Relaxed point defects in Ag2MgSnS4 (I-42m)

Each is one defect in a periodic cell, named by the atoms that it adds and removes. Nearby atoms may have rearranged, and its site needn't be the most stable one. Unless it was free, the lattice is the bulk crystal's, which may come from another functional.

Mg in place of one Ag atom (Ag11Mg7S24Sn6, charge +1), loosely relaxed in r2SCAN:
48
Lattice="2.8288 -8.4864 -5.9737 2.8288 8.4864 -5.9737 8.4864 -2.8288 5.9737" pbc="T T T"
Ag 5.646 -2.852 -8.972
Ag 8.489 -0.012 -8.954
S 4.247 -4.27 -7.376
S 7.048 -1.404 -7.393
S 4.321 1.444 -7.44
Sn 5.659 -5.621 -5.967
Mg 2.837 -2.804 -5.986
Mg 8.495 -2.833 -5.973
Sn 5.698 0.004 -5.974
Sn 11.32 -0.039 -5.975
Sn 5.627 5.651 -5.961
S 12.712 -4.265 -4.563
S 4.269 -1.364 -4.589
S 9.917 -1.387 -4.551
S 7.05 1.416 -4.565
S 4.265 4.235 -4.568
S 4.221 -7 -4.5
S 7.056 -4.26 -4.548
Mg 2.827 -5.653 -2.99
Ag 8.51 -5.668 -2.989
Ag 5.642 -2.831 -2.998
Ag 11.317 -2.824 -2.986
Ag 2.829 0.012 -3.004
Ag 8.464 0.001 -2.975
Ag 8.497 5.638 -2.991
Ag 5.641 2.811 -2.944
S 4.172 -4.276 -1.46
S 9.893 -9.891 -1.406
S 7.125 -7.106 -1.398
S 9.883 -4.215 -1.411
S 1.447 -1.428 -1.407
S 7.066 -1.449 -1.413
S 4.178 1.428 -1.377
S 9.872 1.44 -1.418
S 7.093 4.223 -1.406
Mg 5.684 -5.673 -0.003
Sn 8.483 -2.82 -0.011
Mg 5.65 -0.003 0.003
Mg 11.295 0.011 -0.015
Sn 8.482 2.829 0.001
Mg 11.311 5.642 0.003
S 7.105 -4.233 1.393
S 4.213 -1.461 1.402
S 9.886 -1.433 1.389
S 7.095 1.426 1.399
S 9.932 -7.135 1.46
Ag 8.485 -5.643 3
Ag 8.483 -0.009 2.975

Sn in place of one S atom (Ag12Mg6S23Sn7, charge -2), loosely relaxed in r2SCAN:
48
Lattice="2.8288 -8.4864 -5.9737 2.8288 8.4864 -5.9737 8.4864 -2.8288 5.9737" pbc="T T T"
Ag 5.67 -2.785 -9.003
Ag 5.372 2.887 -8.971
S 7.048 -1.372 -7.351
S 4.334 -4.139 -7.348
S 4.129 1.387 -7.248
Mg 2.894 -2.746 -5.976
Mg 8.568 -2.738 -6.006
Sn 5.657 0.021 -5.957
Sn 5.594 -5.673 -5.772
S 12.631 -4.316 -4.63
S 7.188 -4.126 -4.619
S 10.009 -1.321 -4.603
S 7.07 1.467 -4.627
S 4.26 4.327 -4.608
S 4.282 -1.337 -4.505
Sn 4.151 -7.318 -4.114
Ag 6.007 -8.814 -3.071
Ag 8.439 -0.034 -3.089
Ag 8.398 -5.591 -2.975
Ag 5.676 -2.93 -2.991
Ag 11.349 -2.809 -3.029
Ag 5.585 2.862 -3.036
Ag 8.777 5.34 -2.957
Ag 2.876 0.119 -2.93
Ag 11.209 2.805 -2.844
S 9.852 -9.861 -1.484
S 7.093 -7.175 -1.497
S 4.087 -4.246 -1.53
S 1.412 -1.399 -1.488
S 9.897 -4.186 -1.431
S 7.081 -1.424 -1.441
S 9.781 1.368 -1.375
S 4.267 1.528 -1.379
S 7.094 4.221 -1.443
Mg 5.593 -5.69 -0.248
Mg 11.193 5.598 -0.108
Sn 8.585 -8.376 -0.018
Sn 8.478 -2.814 -0.037
Sn 2.874 -2.746 -0.039
Mg 5.623 0.022 -0.026
Sn 8.373 2.776 0.019
Mg 11.244 0.024 0.108
S 7.118 -4.38 1.208
S 9.85 -6.876 1.417
S 4.553 -1.662 1.385
S 9.786 -1.434 1.464
S 7.032 1.392 1.452
Ag 8.547 0.129 3.114

Sn in place of one S atom (Ag12Mg6S23Sn7, charge -1, atomic moments summing to 0.6 μB), loosely relaxed in r2SCAN:
48
Lattice="2.8288 -8.4864 -5.9737 2.8288 8.4864 -5.9737 8.4864 -2.8288 5.9737" pbc="T T T"
Ag 5.635 -2.808 -9.061
Ag 8.657 -0.15 -8.721
Ag 5.444 2.949 -8.685
S 4.35 -4.189 -7.388
S 6.999 -1.461 -7.338
S 4.132 1.318 -7.291
Mg 2.92 -2.807 -5.992
Mg 8.571 -2.793 -6
Sn 5.657 -0.009 -5.954
Sn 5.61 -5.711 -5.848
S 12.633 -4.315 -4.662
S 7.18 -4.188 -4.636
S 9.987 -1.35 -4.589
S 7.082 1.413 -4.616
S 4.278 4.3 -4.616
S 4.283 -1.379 -4.515
Sn 4.048 -7.253 -4.189
Ag 5.659 2.857 -3.051
Ag 8.467 -5.633 -3.047
Ag 5.721 -2.916 -3.044
Ag 11.282 -2.903 -3.038
Ag 8.472 -0.025 -3.021
Ag 2.886 0.089 -2.959
Ag 11.276 2.784 -3.037
S 9.839 -9.868 -1.51
S 1.428 -1.46 -1.537
S 7.11 4.228 -1.464
S 7.197 -7.076 -1.379
S 9.882 -4.249 -1.391
S 4.22 -4.146 -1.399
S 7.095 -1.458 -1.426
S 9.858 1.409 -1.426
S 4.28 1.517 -1.437
Mg 11.188 5.537 -0.19
Mg 5.658 -5.656 -0.095
Mg 5.641 0.026 -0.079
Sn 8.601 -8.455 0.018
Sn 8.5 -2.825 -0.009
Sn 2.82 -2.74 -0.021
Mg 11.268 0.017 0.048
Sn 8.404 2.766 -0.034
S 9.977 -7.049 1.43
S 7.08 -4.238 1.356
S 4.232 -1.364 1.396
S 9.838 -1.424 1.441
S 7.066 1.366 1.395
Ag 5.636 -2.825 2.901
Ag 8.538 0.097 3.071

Sn in place of one Ag atom (Ag11Mg6S24Sn7, charge +3), relaxed in r2SCAN:
48
Lattice="2.8288 -8.4864 -5.9737 2.8288 8.4864 -5.9737 8.4864 -2.8288 5.9737" pbc="T T T"
Ag 5.634 -2.93 -8.981
Sn 5.656 2.831 -8.954
Ag 8.604 -0.092 -8.881
S 4.279 1.39 -7.522
S 4.21 -4.296 -7.365
S 7.046 -1.452 -7.428
Sn 5.72 -5.533 -5.991
Mg 2.899 -2.752 -5.998
Mg 8.507 -2.846 -5.97
Sn 11.276 -0.142 -5.999
Sn 5.799 -0.036 -5.961
Sn 5.54 5.704 -5.897
S 4.268 -1.285 -4.602
S 7.031 1.474 -4.583
S 4.277 4.172 -4.573
S 12.704 -4.319 -4.54
S 7.08 -4.248 -4.507
S 9.866 -1.371 -4.514
S 4.269 -7.033 -4.422
Ag 5.681 -2.738 -3.066
Ag 8.577 -5.658 -3.007
Ag 11.214 -2.924 -3.05
Ag 8.396 0.042 -2.966
Ag 2.808 0.054 -3.017
Ag 8.536 5.623 -2.964
Ag 5.631 2.786 -2.871
Ag 11.245 2.952 -2.924
S 4.198 -4.219 -1.522
S 9.839 1.465 -1.455
S 9.939 -9.883 -1.403
S 7.206 -7.104 -1.403
S 9.883 -4.23 -1.387
S 1.454 -1.377 -1.404
S 7.049 -1.448 -1.424
S 7.095 4.232 -1.411
S 4.136 1.411 -1.347
Mg 5.753 -5.719 0.005
Sn 8.48 -2.802 -0.027
Mg 5.653 -0.003 0.003
Mg 11.226 0.074 -0.031
Sn 8.457 2.824 -0.005
Mg 11.24 5.583 0.013
S 7.098 -4.216 1.371
S 4.24 -1.496 1.402
S 9.901 -1.428 1.354
S 7.093 1.411 1.39
S 9.901 -7.108 1.528
Ag 8.498 -0.019 2.923

Sn in place of one Ag atom (Ag11Mg6S24Sn7, charge +1), loosely relaxed in r2SCAN:
48
Lattice="2.8288 -8.4864 -5.9737 2.8288 8.4864 -5.9737 8.4864 -2.8288 5.9737" pbc="T T T"
Ag 5.637 -2.809 -8.978
Sn 5.593 2.833 -8.963
Ag 8.387 0.021 -8.927
S 4.27 -4.283 -7.432
S 7.021 -1.401 -7.356
S 4.17 1.295 -7.194
Sn 5.725 -5.639 -6.073
Mg 8.503 -2.822 -5.972
Sn 5.678 -0.073 -5.855
Mg 8.533 2.792 -5.865
Sn 5.653 5.712 -5.882
Mg 2.773 2.847 -5.843
S 4.313 -7.103 -4.712
S 7.064 -4.283 -4.595
S 12.74 -4.231 -4.598
S 9.932 -1.352 -4.584
S 4.26 -1.501 -4.53
S 7.063 1.36 -4.507
S 4.288 4.272 -4.519
Ag 8.498 -5.659 -2.984
Ag 5.687 -2.916 -2.97
Ag 11.357 -2.781 -3.046
Ag 2.861 -0.03 -3.009
Ag 5.709 2.85 -2.965
Ag 8.503 -0.035 -2.93
Ag 11.307 2.767 -2.937
S 9.854 -9.864 -1.456
S 7.024 -7.054 -1.455
S 9.874 -4.162 -1.478
S 4.259 1.411 -1.463
S 1.475 -1.488 -1.438
S 7.077 -1.464 -1.395
S 9.885 1.411 -1.359
S 7.115 4.249 -1.402
S 4.293 -4.187 -1.258
Sn 8.422 -8.484 -0.11
Mg 11.341 -5.596 -0.136
Sn 8.491 -2.837 0.004
Mg 5.673 0.005 -0.004
Sn 8.487 2.848 0.005
S 9.786 -6.967 1.223
S 7.135 -4.232 1.449
S 7.09 1.458 1.396
S 9.852 -1.473 1.465
S 4.214 -1.367 1.456
Ag 5.646 -2.841 2.944
Ag 8.453 0.017 2.959
Mg 8.468 -2.864 5.848

Sn in place of one Ag atom (Ag11Mg6S24Sn7, charge +2, atomic moments summing to 0.7 μB), relaxed in r2SCAN:
48
Lattice="2.8288 -8.4864 -5.9737 2.8288 8.4864 -5.9737 8.4864 -2.8288 5.9737" pbc="T T T"
Ag 5.638 -2.857 -8.975
Sn 5.637 2.829 -8.954
Ag 8.491 -0.011 -8.909
S 4.243 -4.29 -7.401
S 7.037 -1.414 -7.395
S 4.222 1.341 -7.359
Sn 5.72 -5.598 -6.036
Mg 2.875 -2.773 -6.047
Mg 8.503 -2.83 -5.976
Sn 11.265 -0.059 -6.039
Sn 5.726 -0.051 -5.91
Mg 8.548 2.789 -5.918
Sn 5.599 5.712 -5.893
S 4.293 -7.069 -4.579
S 7.073 -4.269 -4.56
S 12.722 -4.269 -4.569
S 4.268 -1.405 -4.559
S 9.897 -1.36 -4.553
S 7.051 1.409 -4.544
S 4.283 4.23 -4.543
Ag 8.54 -5.655 -2.999
Ag 5.686 -2.85 -3.011
Ag 11.279 -2.851 -3.049
Ag 2.838 -0.004 -3.004
Ag 8.449 -0.009 -2.936
Ag 5.684 2.826 -2.926
Ag 11.275 2.844 -2.937
S 9.887 -9.869 -1.434
S 7.115 -7.068 -1.427
S 4.243 -4.194 -1.378
S 9.881 -4.206 -1.425
S 7.063 -1.465 -1.406
S 1.452 -1.434 -1.42
S 4.207 1.415 -1.419
S 9.864 1.432 -1.402
S 7.109 4.247 -1.407
Mg 11.264 5.614 -0.059
Sn 8.488 -2.824 -0.005
Mg 5.663 0.003 -0.005
Sn 8.474 2.838 0
Mg 11.248 0.042 0.053
S 9.844 -7.049 1.381
S 7.115 -4.225 1.413
S 9.882 -1.456 1.416
S 4.221 -1.42 1.43
S 7.091 1.434 1.391
Ag 8.474 -0.001 2.94
Ag 5.667 -2.846 2.963
